Relaxed crystal structures

La2NiBi4 (P-4m2), relaxed in r2SCAN+rVV10:
{"group": "P-4m2", "cell": {"a": 4.546, "c": 9.896}, "sites": [["La", "2g", 0, 0.5, 0.23], ["Ni", "1a", 0, 0, 0], ["Bi", "1c", 0.5, 0.5, 0.5], ["Bi", "1d", 0, 0, 0.5], ["Bi", "2g", 0, 0.5, 0.8743]]}

Cs3LaBi2 (Ibam), relaxed in r2SCAN+rVV10:
{"group": "Ibam", "cell": {"a": 9.055, "b": 17.5, "c": 8.191}, "sites": [["La", "4a", 0, 0, 0.25], ["Cs", "4b", 0.5, 0, 0.25], ["Cs", "8j", 0.265, 0.3182, 0], ["Bi", "8j", 0.195, 0.1024, 0]]}

Rb3LaBi2 (Ibam), relaxed in r2SCAN+rVV10:
{"group": "Ibam", "cell": {"a": 8.647, "b": 17.296, "c": 8.038}, "sites": [["La", "4a", 0, 0, 0.25], ["Rb", "4b", 0.5, 0, 0.25], ["Rb", "8j", 0.2734, 0.3147, 0], ["Bi", "8j", 0.2039, 0.1057, 0]]}

K3LaBi2 (I-42d), relaxed in r2SCAN+rVV10:
{"group": "I-42d", "cell": {"a": 8.163, "c": 15.978}, "sites": [["La", "4a", 0, 0, 0], ["K", "4b", 0, 0, 0.5], ["K", "8c", 0, 0, 0.2697], ["Bi", "8d", 0.2011, 0.25, 0.125]]}

Na3LaBi2 (P-3m1), relaxed in r2SCAN+rVV10:
{"group": "P-3m1", "cell": {"a": 5.088, "c": 7.844}, "sites": [["La", "1a", 0, 0, 0], ["Bi", "2d", "1/3", "2/3", 0.2272], ["Na", "2d", "1/3", "2/3", 0.6578], ["Na", "1b", 0, 0, 0.5]]}

K3LaBi2 (P21/m), relaxed in r2SCAN+rVV10:
{"group": "P2_1/m", "cell": {"a": 10.565, "b": 4.927, "c": 10.251, "beta": 118.23}, "sites": [["La", "2e", 0.1287, 0.25, 0.9302], ["Bi", "2e", 0.2195, 0.75, 0.2124], ["Bi", "2e", 0.2287, 0.75, 0.7731], ["K", "2e", 0.862, 0.75, 0.5419], ["K", "2e", 0.509, 0.75, 0.1312], ["K", "2e", 0.4892, 0.75, 0.6238]]}

Na3LaBi2 (I-42d), relaxed in r2SCAN+rVV10:
{"group": "I-42d", "cell": {"a": 7.579, "c": 14.933}, "sites": [["La", "4a", 0, 0, 0], ["Na", "4b", 0, 0, 0.5], ["Na", "8c", 0, 0, 0.2605], ["Bi", "8d", 0.2368, 0.25, 0.125]]}
